Relaxed crystal structures

C (R-3m), relaxed in r2SCAN+D4:
{"group": "R-3m", "cell": {"a": 2.453, "c": 20.822}, "sites": [["C", "6c", 0, 0, 0.0811], ["C", "6c", 0, 0, 0.2522]]}

Nd3GaC3 (Pmma), relaxed in r2SCAN+D4:
{"group": "Pmma", "cell": {"a": 7.402, "b": 3.737, "c": 10.072}, "sites": [["Nd", "2e", 0.25, 0, 0.0418], ["Nd", "4j", 0.0091, 0.5, 0.3094], ["Ga", "2e", 0.25, 0, 0.4945], ["C", "2e", 0.25, 0, 0.2923], ["C", "4j", 0.0078, 0.5, 0.9353]]}

Nd3GaC3 (P63/m), relaxed in r2SCAN+D4:
{"group": "P6_3/m", "cell": {"a": 7.537, "c": 5.419}, "sites": [["Nd", "6h", 0.3578, 0.2929, 0.25], ["Ga", "2c", "1/3", "2/3", 0.25], ["C", "6h", 0.0799, 0.3863, 0.25]]}

TbThC (R3m), relaxed in r2SCAN+D4:
{"group": "R3m", "cell": {"a": 3.629, "c": 18.864}, "sites": [["Tb", "3a", 0, 0, 0], ["Th", "3a", 0, 0, 0.4819], ["C", "3a", 0, 0, 0.7374]]}

Y3C (Immm), relaxed in r2SCAN+D4:
{"group": "Immm", "cell": {"a": 3.631, "b": 5.023, "c": 11.333}, "sites": [["Y", "2a", 0, 0, 0], ["Y", "4i", 0, 0, 0.3518], ["C", "2d", 0.5, 0, 0.5]]}

Y3C (R-3m), relaxed in r2SCAN+D4:
{"group": "R-3m", "cell": {"a": 3.605, "c": 27.505}, "sites": [["Y", "6c", 0, 0, 0.2844], ["Y", "3b", 0, 0, 0.5], ["C", "3a", 0, 0, 0]]}

Y3C (P-3m1), relaxed in r2SCAN+D4:
{"group": "P-3m1", "cell": {"a": 3.62, "c": 9.051}, "sites": [["Y", "2d", "1/3", "2/3", 0.1481], ["Y", "1b", 0, 0, 0.5], ["C", "1a", 0, 0, 0]]}
